Relaxed structures from a DFT study of interstitial H in amorphous In-Ga-Zn oxide (In:Ga:Zn = 1:1:4)

They can include metastable forms and reference structures, such as a clean host or a free molecule. Learned potentials proposed many of the starting structures, and made any amorphous part.

A periodic cell (Ga12HIn12O84Zn48, charge +1), relaxed in r2SCAN:
157
Lattice="12.5209 0 0 0 12.5209 0 0 0 12.5209" pbc="T T T"
Zn 11.965 8.095 0.129
O 5.942 4.481 0.168
Zn 7.713 10.661 0.244
Zn 11.189 2.069 0.293
Ga 7.389 7.704 0.336
O 3.03 3.626 0.436
O 8.684 9.015 0.357
O 5.296 1.109 0.628
In 9.852 5.308 0.622
O 5.782 8.512 0.719
Ga 3.656 1.887 0.763
O 8.407 3.822 0.953
O 0.379 2.694 1.167
In 2.094 9.45 1.174
In 1.103 0.53 1.336
O 0.787 5.446 1.263
O 8.184 6.517 1.565
O 0.005 8.664 1.855
In 9.285 0.024 2.012
O 7.471 11.321 2.034
O 10.953 11.283 1.978
Zn 6.297 0.41 2.086
O 10.426 1.791 2.074
In 6.659 4.834 2.095
O 1.914 11.247 2.133
Ga 12.404 4.191 2.249
O 2.867 1.362 2.362
Zn 1.428 6.818 2.424
O 2.936 8.027 2.392
O 10.701 4.874 2.536
Zn 8.923 2.951 2.685
In 4.974 8.381 2.688
Ga 11.398 9.761 2.828
O 7.855 1.278 2.975
Zn 8.643 7.683 3.002
O 5.106 3.569 3.239
O 5.449 6.334 3.163
Zn 3.383 11.749 3.279
O 0.414 0.671 3.484
O 5.042 0.251 3.647
O 6.914 8.561 3.598
O 9.753 9.204 3.576
Zn 7.887 10.224 3.559
O 8.034 4.422 3.713
Zn 1.84 2.127 3.76
Zn 11.395 1.774 3.863
O 0.376 3.397 3.865
O 0.607 6.537 4.125
Ga 4.953 2.021 4.171
Zn 4.363 5.103 4.223
Zn 9.772 5.313 4.231
O 4.441 10.038 4.2
O 12.411 10.036 4.353
Ga 0.605 11.715 4.595
Zn 6.654 7.063 4.819
Zn 8.246 0.952 4.893
O 9.86 2.135 4.896
O 8.856 6.985 4.932
Zn 0.416 8.237 4.967
Zn 5.673 11.384 4.985
O 7.611 11.408 5.026
O 2.394 11.663 5.1
O 3.303 2.082 5.23
Zn 7.014 4.012 5.317
O 6.391 2.17 5.363
In 0.463 4.874 5.352
O 2.801 4.904 5.402
Zn 10.035 8.724 5.45
O 5.708 5.497 5.729
Zn 3.16 9.856 5.732
O 10.914 4.916 5.826
O 12.155 12.413 6.005
O 1.95 8.415 6.162
Zn 3.239 0.356 6.38
Zn 9.879 3.312 6.411
O 11.504 7.958 6.353
Ga 2.766 3.359 6.474
Zn 2.587 6.599 6.482
Zn 8.331 6.331 6.742
O 5.141 12.516 6.673
O 0.9 3.106 6.781
O 8.213 4.414 6.773
O 8.168 0.644 6.919
Zn 8.125 11.154 6.908
Ga 6.424 1.299 7.021
O 6.809 7.615 7.004
O 9.924 10.25 7.038
Zn 0.359 1.276 7.287
O 0.894 5.859 7.298
Ga 11.466 11.326 7.341
Ga 5.542 6.297 7.405
In 11.237 6.234 7.517
O 3.928 7.008 7.744
O 3.496 10.395 7.695
Zn 0.765 8.351 7.818
O 2.186 0.733 7.97
O 0.263 10.274 8.031
O 3.185 3.608 8.228
O 6.724 10.64 8.156
Zn 9.62 0.86 8.281
O 6.261 2.509 8.321
O 9.746 2.749 8.267
O 9.332 6.782 8.311
Zn 1.929 11.314 8.446
Zn 4.982 11.482 8.437
O 11.57 0.347 8.492
Zn 7.865 3.547 8.526
Zn 10.066 8.742 8.455
Zn 6.849 8.728 8.616
Zn 3.687 8.708 8.712
In 1.091 4.25 8.781
O 6.133 5.449 8.938
Zn 5.019 3.816 9.013
O 11.557 4.869 9.081
O 11.736 7.862 9.128
O 1.917 8.464 9.524
O 9.007 12.157 9.601
O 8.597 9.092 9.672
Zn 8.284 6.122 9.794
In 2.933 1.683 9.891
O 5.292 8.604 9.863
Zn 7.682 10.852 9.889
O 4.312 0.009 9.993
Zn 0.2 9.798 10.021
In 10.412 3.518 10.134
O 0.995 2.577 10.194
O 8.448 4.261 10.316
O 1.231 11.55 10.26
Zn 12.418 0.598 10.405
Zn 11.871 6.353 10.439
Zn 5.569 6.735 10.485
O 4.401 3.016 10.647
O 1.141 5.449 10.593
Zn 2.394 6.928 10.635
O 10.513 1.643 10.985
Ga 8.933 0.683 11.086
O 7.381 1.599 11.215
O 3.961 6.029 11.165
O 7.337 6.883 11.237
Zn 9.654 8.662 11.248
Zn 5.762 0.503 11.318
Zn 2.888 11.674 11.339
H 1.611 8.733 11.372
O 6.449 11.072 11.378
O 11.404 9.657 11.459
Zn 5.147 9.558 11.637
Zn 7.358 3.403 11.857
Ga 4.309 4.4 11.907
O 10.625 6.902 11.877
O 11.242 4.097 12.026
O 2.556 0.934 12.092
In 1.052 3.991 12.131
O 1.4 8.123 12.109
O 3.419 10.119 12.222
O 12.218 0.264 12.376
Zn 11.087 11.228 12.504
O 9.229 12.032 12.479

A periodic cell (Ga12HIn12O84Zn48, charge +1), relaxed in HSE06:
157
Lattice="12.5209 0 0 0 12.5209 0 0 0 12.5209" pbc="T T T"
Zn 11.089 11.242 -0.001
Zn 11.967 8.114 0.13
O 5.935 4.458 0.187
Zn 7.722 10.66 0.249
Zn 11.198 2.079 0.293
Ga 7.39 7.696 0.317
O 8.676 9.008 0.335
O 3.031 3.622 0.42
O 5.285 1.101 0.634
In 9.865 5.315 0.627
O 5.791 8.507 0.718
Ga 3.653 1.888 0.764
O 8.418 3.846 0.942
O 0.377 2.71 1.165
In 2.109 9.453 1.165
In 1.115 0.534 1.339
O 0.81 5.446 1.276
O 8.182 6.52 1.551
O 0.007 8.678 1.857
In 9.283 0.029 2.001
O 7.482 11.328 2.033
O 10.928 11.278 1.99
Zn 6.291 0.406 2.095
O 10.416 1.792 2.067
In 6.66 4.846 2.089
O 1.929 11.249 2.105
Ga 12.41 4.204 2.248
O 2.85 1.381 2.352
Zn 1.418 6.838 2.441
O 2.947 8.036 2.375
O 10.715 4.898 2.529
Zn 8.901 2.942 2.656
In 4.978 8.365 2.67
Ga 11.398 9.765 2.832
O 7.864 1.266 2.97
Zn 8.625 7.69 2.99
O 5.451 6.334 3.149
O 5.111 3.565 3.25
Zn 3.38 11.706 3.296
O 0.412 0.663 3.486
O 5.025 0.256 3.645
O 6.899 8.567 3.587
O 9.752 9.198 3.569
Zn 7.882 10.226 3.556
O 8.03 4.413 3.692
Zn 11.392 1.786 3.842
Zn 1.83 2.126 3.761
O 0.371 3.409 3.863
O 0.613 6.548 4.147
Ga 4.941 2.019 4.177
Zn 4.367 5.1 4.218
Zn 9.766 5.303 4.226
O 4.434 10.031 4.208
O 12.411 10.038 4.35
Ga 0.599 11.715 4.602
Zn 6.656 7.073 4.817
Zn 8.252 0.954 4.894
O 9.873 2.115 4.91
O 8.835 6.974 4.914
Zn 0.395 8.239 5.011
Zn 5.664 11.391 4.988
O 7.602 11.405 5.024
O 2.385 11.657 5.107
O 3.295 2.088 5.235
Zn 7.005 4.01 5.298
In 0.453 4.877 5.349
O 6.383 2.164 5.359
O 2.791 4.907 5.392
Zn 10.016 8.705 5.436
O 5.711 5.505 5.717
Zn 3.15 9.851 5.749
O 10.915 4.922 5.829
O 12.171 12.396 6.023
O 1.929 8.418 6.196
Zn 3.237 0.362 6.379
Zn 9.881 3.311 6.41
O 11.463 7.948 6.368
Ga 2.746 3.371 6.466
Zn 2.57 6.594 6.488
O 5.139 0.001 6.677
Zn 8.337 6.315 6.737
O 0.891 3.103 6.778
O 8.207 4.401 6.753
O 8.162 0.644 6.92
Zn 8.126 11.16 6.904
Ga 6.424 1.3 7.014
O 6.821 7.607 6.998
O 9.928 10.26 7.039
Zn 0.366 1.269 7.298
O 0.887 5.834 7.297
Ga 5.542 6.304 7.388
Ga 11.467 11.322 7.353
In 11.249 6.22 7.528
O 3.937 7.029 7.71
O 3.491 10.399 7.707
Zn 0.773 8.354 7.867
O 2.196 0.739 7.977
O 0.251 10.273 8.065
O 3.169 3.632 8.209
O 6.729 10.642 8.158
Zn 9.621 0.865 8.284
O 6.259 2.507 8.309
O 9.747 2.752 8.272
O 9.342 6.757 8.302
Zn 10.081 8.722 8.428
Zn 4.982 11.483 8.437
O 11.567 0.343 8.494
Zn 7.867 3.539 8.51
Zn 1.925 11.324 8.453
Zn 6.852 8.733 8.605
Zn 3.684 8.704 8.714
In 1.093 4.235 8.784
O 6.113 5.45 8.917
Zn 5.006 3.808 8.989
O 11.566 4.846 9.083
O 11.74 7.827 9.124
O 1.928 8.463 9.559
O 8.998 12.175 9.609
O 8.617 9.081 9.654
Zn 8.285 6.116 9.789
In 2.939 1.678 9.911
O 5.296 8.603 9.854
Zn 7.703 10.841 9.88
O 4.314 0.016 9.999
Zn 0.21 9.834 10.05
In 10.404 3.518 10.136
O 1.011 2.567 10.188
O 8.45 4.256 10.301
O 1.242 11.566 10.271
Zn 12.437 0.619 10.417
Zn 11.868 6.327 10.446
Zn 5.562 6.732 10.46
O 4.384 3.032 10.631
O 1.147 5.427 10.597
Zn 2.389 6.91 10.672
O 10.511 1.655 10.991
Ga 8.936 0.69 11.092
O 7.388 1.599 11.237
O 3.971 6.032 11.186
O 7.33 6.877 11.224
Zn 9.664 8.664 11.241
Zn 5.774 0.492 11.333
Zn 2.903 11.677 11.345
H 1.626 8.714 11.354
O 6.467 11.065 11.373
O 11.406 9.67 11.466
Zn 5.157 9.559 11.636
Zn 7.366 3.411 11.856
Ga 4.314 4.399 11.906
O 10.636 6.902 11.889
O 11.243 4.113 12.016
O 2.559 0.937 12.095
In 1.058 4.001 12.145
O 1.399 8.141 12.112
O 3.43 10.121 12.226
O 12.228 0.272 12.392
O 9.233 12.041 12.481

A periodic cell (Ga12HIn12O84Zn48, charge +1), relaxed in r2SCAN:
157
Lattice="12.5209 0 0 0 12.5209 0 0 0 12.5209" pbc="T T T"
Zn 11.032 11.176 0.007
O 5.926 4.497 0.163
Zn 11.866 8.029 0.179
Zn 7.683 10.662 0.247
Zn 11.164 2.068 0.26
Ga 7.355 7.684 0.323
O 3.023 3.627 0.427
O 8.636 9.008 0.372
O 5.273 1.082 0.62
In 9.82 5.278 0.603
Ga 3.652 1.894 0.733
O 5.748 8.504 0.699
In 2.025 9.225 0.934
O 8.384 3.798 0.957
O 0.368 2.685 1.127
H 2.961 11.306 1.107
In 1.079 0.609 1.277
O 0.786 5.417 1.272
O 8.158 6.506 1.558
O 2.265 11.236 1.811
O 12.506 8.691 1.855
In 9.261 0.037 2.006
O 7.447 11.33 2.035
O 10.923 11.293 1.993
Zn 6.29 0.43 2.086
O 10.439 1.78 2.057
In 6.649 4.824 2.094
Ga 12.389 4.16 2.238
O 2.849 1.338 2.33
O 2.921 8.005 2.313
Zn 1.446 6.762 2.448
O 10.686 4.842 2.521
Zn 8.951 2.959 2.704
In 4.953 8.383 2.669
Ga 11.376 9.773 2.838
O 7.848 1.294 2.974
Zn 8.626 7.688 2.98
O 5.098 3.565 3.232
O 5.428 6.341 3.155
O 0.441 0.586 3.418
Zn 3.404 11.759 3.378
Zn 7.876 10.224 3.549
O 6.892 8.565 3.583
O 9.74 9.202 3.58
O 5.056 0.275 3.66
O 8.035 4.435 3.706
Zn 11.412 1.725 3.849
Zn 1.852 2.094 3.759
O 0.37 3.347 3.851
O 0.58 6.512 4.113
Ga 4.968 2.037 4.196
Zn 4.363 5.103 4.222
Zn 9.779 5.322 4.222
O 4.425 10.069 4.189
O 12.442 10.055 4.324
Ga 0.545 11.739 4.689
O 9.857 2.163 4.845
Zn 6.658 7.061 4.807
Zn 8.256 0.96 4.887
O 8.846 6.986 4.918
Zn 0.415 8.232 4.948
Zn 5.685 11.394 4.996
O 7.617 11.408 5.02
O 2.36 11.686 5.094
O 3.301 2.06 5.229
Zn 7.044 4.02 5.319
In 0.46 4.842 5.342
O 6.406 2.186 5.376
O 2.796 4.883 5.383
Zn 10.011 8.702 5.458
O 5.729 5.483 5.709
Zn 3.15 9.851 5.732
O 10.916 4.924 5.818
O 12.017 0.026 5.96
O 1.979 8.383 6.086
O 11.506 7.951 6.322
Zn 3.232 0.347 6.422
Zn 9.898 3.31 6.39
Ga 2.763 3.35 6.467
Zn 2.588 6.591 6.472
O 5.146 0.017 6.667
Zn 8.364 6.336 6.748
O 0.905 3.097 6.781
O 8.236 4.417 6.781
O 8.184 0.642 6.905
Zn 8.131 11.15 6.901
Ga 6.443 1.305 7.028
O 6.832 7.606 6.99
O 9.917 10.243 7.037
Zn 0.344 1.291 7.326
O 0.903 5.84 7.268
Ga 11.458 11.325 7.288
Ga 5.573 6.276 7.384
In 11.264 6.252 7.517
O 0.39 10.339 7.615
O 3.966 6.999 7.685
O 3.525 10.412 7.656
Zn 0.75 8.442 7.778
O 2.156 0.708 7.997
O 6.725 10.64 8.14
O 9.79 2.736 8.245
O 3.218 3.587 8.212
Zn 9.619 0.853 8.285
O 6.302 2.497 8.344
O 9.355 6.794 8.321
Zn 1.887 11.247 8.415
Zn 4.99 11.486 8.422
O 11.573 0.29 8.512
Zn 7.9 3.552 8.528
Zn 10.098 8.768 8.5
Zn 3.732 8.694 8.637
Zn 6.862 8.721 8.598
In 1.131 4.32 8.795
O 6.138 5.446 8.935
Zn 5.046 3.806 9.009
O 11.569 4.892 9.083
O 11.767 7.901 9.118
O 1.969 8.44 9.37
O 8.984 12.168 9.601
O 8.581 9.094 9.666
Zn 8.315 6.129 9.809
O 5.297 8.613 9.843
In 2.926 1.735 9.867
Zn 7.673 10.85 9.879
O 4.306 0.036 9.964
In 10.452 3.507 10.115
O 1.055 2.691 10.203
O 1.2 11.369 10.246
O 8.48 4.258 10.315
Zn 12.302 0.319 10.391
Zn 11.875 6.393 10.441
Zn 0.53 9.453 10.414
Zn 5.535 6.733 10.458
O 1.141 5.514 10.6
O 4.404 3.047 10.653
Zn 2.331 7.072 10.743
O 10.504 1.62 10.967
Ga 8.907 0.691 11.089
O 7.361 1.613 11.217
O 3.918 6.092 11.195
O 7.307 6.876 11.219
Zn 2.893 11.67 11.194
Zn 5.754 0.508 11.306
Zn 9.617 8.675 11.259
O 6.438 11.082 11.364
O 11.333 9.631 11.488
Zn 5.151 9.558 11.608
Zn 7.34 3.421 11.843
Ga 4.285 4.448 11.902
O 10.551 6.864 11.856
O 1.16 8.161 11.926
O 11.233 4.074 12.026
O 2.548 0.903 12.075
In 1.047 4.015 12.096
O 3.467 10.217 12.269
O 12.2 0.2 12.356
O 9.197 12.037 12.48

A periodic cell (Ga12HIn12O84Zn48, charge +1), relaxed in HSE06:
157
Lattice="12.5209 0 0 0 12.5209 0 0 0 12.5209" pbc="T T T"
Zn 11.035 11.182 0.026
O 5.92 4.48 0.179
Zn 11.876 8.053 0.181
Zn 11.17 2.078 0.253
Ga 7.359 7.68 0.304
Zn 7.689 10.662 0.252
O 3.025 3.625 0.41
O 8.632 9.003 0.35
O 5.262 1.079 0.627
In 9.835 5.285 0.608
Ga 3.65 1.899 0.735
O 5.76 8.502 0.699
O 8.395 3.825 0.945
In 2.027 9.232 0.956
O 0.365 2.696 1.119
H 2.959 11.298 1.108
In 1.087 0.625 1.274
O 0.816 5.409 1.277
O 8.157 6.512 1.545
O 2.267 11.245 1.811
O 12.507 8.727 1.856
In 9.255 0.045 1.991
O 10.426 1.785 2.044
O 7.456 11.336 2.034
O 10.894 11.296 2.009
Zn 6.282 0.424 2.094
In 6.652 4.839 2.087
Ga 12.396 4.17 2.23
O 2.831 1.361 2.32
O 2.936 8.009 2.308
O 10.704 4.869 2.51
Zn 1.477 6.746 2.461
Zn 8.925 2.951 2.674
In 4.964 8.367 2.653
Ga 11.37 9.785 2.847
O 7.854 1.283 2.968
Zn 8.61 7.694 2.973
O 5.432 6.339 3.142
O 5.108 3.559 3.244
O 0.436 0.586 3.416
Zn 3.406 11.719 3.39
Zn 7.874 10.227 3.547
O 6.881 8.572 3.576
O 9.737 9.198 3.576
O 5.037 0.277 3.659
O 8.033 4.427 3.685
Zn 11.407 1.743 3.821
Zn 1.843 2.093 3.763
O 0.366 3.359 3.843
O 0.603 6.51 4.125
Ga 4.957 2.034 4.202
Zn 4.374 5.097 4.22
Zn 9.776 5.31 4.216
O 4.423 10.058 4.2
O 12.431 10.059 4.331
Ga 0.541 11.741 4.683
Zn 6.662 7.073 4.809
Zn 8.261 0.959 4.887
O 9.868 2.143 4.856
O 8.832 6.974 4.902
Zn 0.401 8.227 4.969
Zn 5.678 11.401 5.002
O 7.608 11.406 5.019
O 2.351 11.683 5.097
O 3.294 2.066 5.234
Zn 7.037 4.015 5.299
In 0.452 4.842 5.339
O 6.4 2.178 5.372
O 2.793 4.884 5.374
Zn 10.002 8.689 5.447
O 5.736 5.491 5.699
Zn 3.142 9.845 5.746
O 10.919 4.925 5.818
O 12.041 0.002 5.98
O 1.958 8.387 6.107
O 11.48 7.931 6.324
Zn 3.228 0.351 6.421
Zn 9.902 3.307 6.389
Ga 2.745 3.361 6.46
Zn 2.572 6.588 6.47
O 5.143 0.023 6.673
Zn 8.367 6.32 6.739
O 0.897 3.094 6.771
O 8.232 4.403 6.759
O 8.179 0.642 6.907
Zn 8.131 11.155 6.899
Ga 6.444 1.305 7.02
O 6.843 7.603 6.985
O 9.921 10.247 7.035
Zn 0.351 1.283 7.333
O 0.899 5.817 7.265
Ga 11.461 11.317 7.299
Ga 5.573 6.287 7.368
In 11.271 6.237 7.526
O 3.976 7.028 7.639
O 0.364 10.324 7.695
O 3.518 10.418 7.666
Zn 0.749 8.433 7.806
O 2.164 0.714 8.006
O 6.727 10.642 8.143
O 9.79 2.737 8.249
O 3.203 3.605 8.196
Zn 9.621 0.855 8.289
O 6.299 2.498 8.329
O 9.359 6.769 8.308
Zn 1.882 11.256 8.424
Zn 4.987 11.488 8.423
O 11.572 0.285 8.516
Zn 7.904 3.54 8.51
Zn 10.101 8.747 8.476
Zn 3.722 8.69 8.637
Zn 6.857 8.727 8.594
In 1.134 4.316 8.8
O 6.115 5.454 8.916
Zn 5.037 3.802 8.987
O 11.576 4.869 9.082
O 11.758 7.859 9.107
O 1.972 8.429 9.391
O 8.972 12.183 9.607
O 8.595 9.082 9.655
Zn 8.305 6.122 9.801
O 5.291 8.618 9.841
In 2.935 1.738 9.88
Zn 7.689 10.839 9.874
O 4.304 0.044 9.973
In 10.442 3.508 10.115
O 1.084 2.702 10.205
O 8.478 4.252 10.296
O 1.218 11.379 10.264
Zn 12.309 0.305 10.398
Zn 11.869 6.371 10.445
Zn 5.525 6.737 10.442
Zn 0.558 9.47 10.434
O 4.397 3.062 10.639
O 1.14 5.502 10.604
Zn 2.321 7.062 10.772
O 10.498 1.63 10.968
Ga 8.907 0.695 11.093
O 7.367 1.612 11.238
O 3.923 6.093 11.209
O 7.299 6.87 11.208
Zn 2.907 11.679 11.214
Zn 5.763 0.502 11.32
Zn 9.634 8.68 11.253
O 6.45 11.076 11.362
O 11.345 9.643 11.489
Zn 5.15 9.566 11.616
Zn 7.348 3.429 11.841
Ga 4.29 4.448 11.9
O 10.566 6.865 11.874
O 1.175 8.178 11.95
O 11.232 4.086 12.015
O 2.548 0.912 12.08
In 1.056 4.015 12.096
O 3.468 10.226 12.298
O 12.206 0.204 12.369
O 9.201 12.042 12.48

A periodic cell (Ga12HIn12O84Zn48, charge -1), relaxed in r2SCAN:
157
Lattice="12.5209 0 0 0 12.5209 0 0 0 12.5209" pbc="T T T"
O 5.998 4.584 0.121
Zn 11.934 8.058 0.184
Zn 7.701 10.67 0.219
Zn 11.25 2.107 0.264
Ga 7.383 7.68 0.297
O 8.65 9.015 0.334
O 5.271 1.074 0.628
In 9.854 5.285 0.599
O 3.209 3.705 0.657
O 5.773 8.481 0.687
Ga 3.661 1.909 0.768
O 8.412 3.807 0.965
In 2.127 9.44 0.985
O 0.433 2.735 1.156
In 1.108 0.522 1.301
O 0.782 5.493 1.351
O 8.185 6.512 1.542
O 12.449 8.57 1.95
In 9.3 0.037 1.982
O 1.931 11.212 2.002
O 7.478 11.327 2.013
O 10.951 11.273 1.964
Zn 6.3 0.405 2.068
O 10.466 1.787 2.055
In 6.668 4.825 2.084
Ga 12.395 4.178 2.269
O 2.923 8.058 2.298
O 2.86 1.323 2.35
O 10.694 4.866 2.531
Zn 1.315 6.971 2.482
Zn 8.971 2.953 2.702
In 4.95 8.372 2.656
O 7.866 1.28 2.946
Ga 11.392 9.769 2.851
Zn 8.637 7.691 2.968
O 5.437 6.327 3.15
O 5.151 3.557 3.243
Zn 3.352 11.724 3.216
O 0.421 0.643 3.449
Zn 7.872 10.22 3.53
O 5.035 0.239 3.623
O 6.896 8.555 3.566
O 9.72 9.222 3.566
O 8.046 4.432 3.701
Zn 1.839 2.102 3.757
Zn 11.413 1.74 3.89
O 0.371 3.375 3.867
Ga 4.965 2.005 4.162
Zn 4.368 5.085 4.216
Zn 9.786 5.322 4.231
O 0.595 6.537 4.19
O 4.43 10.031 4.161
O 12.376 10.075 4.388
Ga 0.571 11.756 4.667
O 9.834 2.177 4.834
Zn 6.662 7.045 4.79
Zn 8.243 0.948 4.863
O 8.832 6.981 4.901
Zn 0.387 8.261 5.026
Zn 5.657 11.368 4.957
O 7.597 11.4 5
O 2.388 11.652 5.041
O 3.325 2.077 5.21
O 6.412 2.155 5.346
Zn 7.037 3.996 5.3
In 0.481 4.839 5.377
O 2.838 4.885 5.415
Zn 9.981 8.743 5.443
O 5.74 5.473 5.705
Zn 3.143 9.846 5.708
O 10.916 4.917 5.826
O 12.092 0.04 5.986
O 1.976 8.38 6.132
Zn 3.252 0.326 6.325
O 11.438 7.945 6.319
Zn 9.904 3.301 6.399
Ga 2.766 3.334 6.486
Zn 2.578 6.581 6.495
O 5.168 12.511 6.636
O 0.926 3.108 6.712
Zn 8.368 6.32 6.728
O 8.228 4.401 6.765
O 8.19 0.631 6.875
Zn 8.114 11.143 6.885
Ga 6.447 1.284 7.005
O 6.834 7.587 6.989
O 9.907 10.238 6.985
Ga 11.49 11.303 7.239
O 0.91 5.825 7.319
Ga 5.575 6.255 7.387
In 11.273 6.251 7.519
Zn 0.384 1.332 7.561
O 0.41 10.311 7.626
O 3.552 10.372 7.645
O 3.973 6.983 7.698
O 2.267 0.644 7.92
Zn 0.782 8.435 7.864
O 6.71 10.619 8.122
O 9.778 2.718 8.244
Zn 9.629 0.821 8.256
O 6.305 2.489 8.311
O 3.197 3.553 8.255
O 9.343 6.787 8.304
Zn 10.112 8.773 8.446
Zn 1.914 11.249 8.399
Zn 4.967 11.506 8.413
O 11.471 0.156 8.516
Zn 7.907 3.536 8.521
Zn 3.754 8.684 8.647
Zn 6.886 8.706 8.594
In 1.09 4.265 8.867
O 6.13 5.409 8.933
Zn 5.043 3.76 9.041
O 11.546 4.887 9.086
O 11.748 7.872 9.073
O 1.999 8.474 9.435
O 0.671 2.182 9.462
O 8.62 9.117 9.648
O 8.851 12.242 9.588
Zn 8.327 6.12 9.795
O 5.333 8.568 9.834
In 2.844 1.75 9.851
Zn 7.648 10.843 9.865
O 4.315 0.075 9.95
In 10.48 3.479 10.113
O 1.273 11.447 10.249
Zn 12.376 0.465 10.337
O 8.503 4.254 10.3
Zn 11.834 6.419 10.433
Zn 5.528 6.691 10.47
Zn 0.67 9.568 10.522
O 1.071 5.612 10.598
O 4.474 2.974 10.699
Zn 2.328 7.104 10.817
H 2.011 3.388 10.868
O 10.472 1.635 11.005
Ga 8.887 0.709 11.098
O 3.9 6.03 11.176
O 7.319 6.884 11.189
Zn 9.672 8.71 11.24
Zn 5.727 0.568 11.284
O 7.353 1.638 11.269
Zn 2.956 11.739 11.282
O 6.441 11.099 11.359
O 11.398 9.651 11.491
Zn 5.195 9.543 11.583
Zn 7.38 3.455 11.837
Ga 4.335 4.402 11.915
O 10.569 6.904 11.873
O 11.262 4.094 12.031
O 1.244 8.265 12.03
O 2.546 0.996 12.052
O 3.523 10.195 12.168
O 12.229 0.265 12.332
In 1.21 4.194 12.265
Zn 11.088 11.231 12.486
O 9.222 12.027 12.46

A periodic cell (Ga12HIn12O84Zn48, charge -1), relaxed in HSE06:
157
Lattice="12.5209 0 0 0 12.5209 0 0 0 12.5209" pbc="T T T"
O 5.992 4.568 0.136
Zn 11.935 8.084 0.192
Zn 7.716 10.674 0.224
Zn 11.254 2.123 0.26
Ga 7.383 7.678 0.286
O 8.644 9.011 0.31
O 5.266 1.063 0.629
In 9.861 5.299 0.614
O 3.221 3.7 0.657
O 5.781 8.483 0.691
Ga 3.662 1.906 0.765
O 8.414 3.835 0.96
In 2.18 9.448 0.974
O 0.426 2.751 1.153
In 1.118 0.525 1.295
O 0.807 5.489 1.359
O 8.183 6.523 1.536
In 9.302 0.039 1.972
O 10.455 1.788 2.045
O 12.399 8.536 1.98
O 1.939 11.211 1.974
O 7.49 11.332 2.011
O 10.926 11.261 1.975
Zn 6.298 0.401 2.075
In 6.666 4.837 2.08
O 2.843 1.329 2.336
Ga 12.399 4.191 2.266
O 2.93 8.069 2.294
O 10.707 4.89 2.529
Zn 1.294 6.991 2.49
In 4.955 8.357 2.646
Zn 8.947 2.944 2.675
O 7.877 1.266 2.94
Ga 11.375 9.763 2.862
Zn 8.62 7.695 2.974
O 5.437 6.327 3.138
Zn 3.342 11.704 3.225
O 5.16 3.554 3.253
O 0.417 0.635 3.442
Zn 7.865 10.224 3.529
O 5.022 0.246 3.618
O 6.881 8.56 3.565
O 9.704 9.225 3.576
O 8.043 4.424 3.682
Zn 1.83 2.098 3.753
Zn 11.412 1.757 3.863
O 0.366 3.382 3.859
Ga 4.958 2.005 4.169
Zn 4.37 5.08 4.211
Zn 9.781 5.309 4.233
O 0.625 6.53 4.217
O 4.424 10.025 4.162
O 12.37 10.069 4.386
Ga 0.562 11.75 4.658
O 9.845 2.162 4.845
Zn 6.663 7.055 4.795
Zn 8.25 0.953 4.864
O 8.818 6.968 4.891
Zn 5.646 11.376 4.953
O 7.586 11.4 4.998
O 2.377 11.643 5.038
Zn 0.366 8.25 5.054
O 3.322 2.08 5.21
O 6.41 2.15 5.341
Zn 7.028 3.996 5.28
In 0.471 4.827 5.379
O 2.837 4.881 5.411
Zn 9.974 8.743 5.445
O 5.743 5.482 5.695
Zn 3.133 9.838 5.713
O 10.918 4.917 5.832
O 12.104 0.013 5.991
O 1.951 8.386 6.158
Zn 3.25 0.326 6.312
O 11.407 7.924 6.332
Zn 9.903 3.299 6.4
Ga 2.748 3.339 6.479
Zn 2.555 6.576 6.49
O 5.167 12.516 6.634
O 0.919 3.091 6.685
O 8.221 4.391 6.745
Zn 8.374 6.306 6.727
O 8.186 0.633 6.878
Zn 8.116 11.151 6.877
Ga 6.448 1.284 6.996
O 6.844 7.581 6.987
O 9.912 10.247 6.986
O 0.906 5.789 7.324
Ga 11.492 11.308 7.252
Ga 5.571 6.265 7.369
In 11.285 6.229 7.534
Zn 0.405 1.331 7.559
O 3.549 10.372 7.648
O 3.976 7.007 7.651
O 0.377 10.302 7.702
O 2.28 0.635 7.914
Zn 0.78 8.431 7.895
O 6.718 10.624 8.124
O 3.179 3.559 8.244
Zn 9.636 0.834 8.261
O 6.296 2.488 8.296
O 9.771 2.729 8.252
O 9.352 6.757 8.3
Zn 10.124 8.75 8.422
Zn 1.909 11.252 8.401
Zn 4.967 11.505 8.404
O 11.481 0.177 8.508
Zn 7.901 3.531 8.502
Zn 3.743 8.678 8.641
Zn 6.884 8.714 8.585
In 1.098 4.26 8.894
O 6.098 5.415 8.914
Zn 5.03 3.756 9.02
O 11.558 4.86 9.096
O 11.745 7.833 9.071
O 0.728 2.177 9.465
O 2.003 8.47 9.457
O 8.639 9.103 9.632
O 8.861 12.256 9.594
In 2.862 1.746 9.849
Zn 8.322 6.122 9.796
O 5.332 8.567 9.822
O 4.326 0.085 9.95
Zn 7.683 10.837 9.851
In 10.45 3.493 10.123
Zn 12.402 0.479 10.338
O 8.483 4.255 10.284
O 1.289 11.456 10.261
Zn 11.829 6.394 10.446
Zn 5.517 6.692 10.452
Zn 0.685 9.586 10.536
O 1.073 5.606 10.614
O 4.453 2.996 10.684
Zn 2.317 7.103 10.844
H 2.002 3.399 10.885
O 10.474 1.652 11.003
Ga 8.898 0.717 11.102
O 3.903 6.04 11.202
O 7.307 6.882 11.183
Zn 9.687 8.711 11.235
Zn 5.747 0.552 11.294
O 7.365 1.636 11.288
O 6.471 11.091 11.347
Zn 2.971 11.749 11.28
O 11.405 9.662 11.497
Zn 5.216 9.548 11.575
Zn 7.384 3.459 11.84
Ga 4.335 4.406 11.918
O 10.577 6.906 11.886
O 2.551 1.002 12.048
O 11.233 4.109 12.031
O 1.252 8.292 12.057
O 3.548 10.206 12.161
O 12.236 0.274 12.341
In 1.23 4.195 12.284
Zn 11.095 11.242 12.499
O 9.231 12.038 12.461
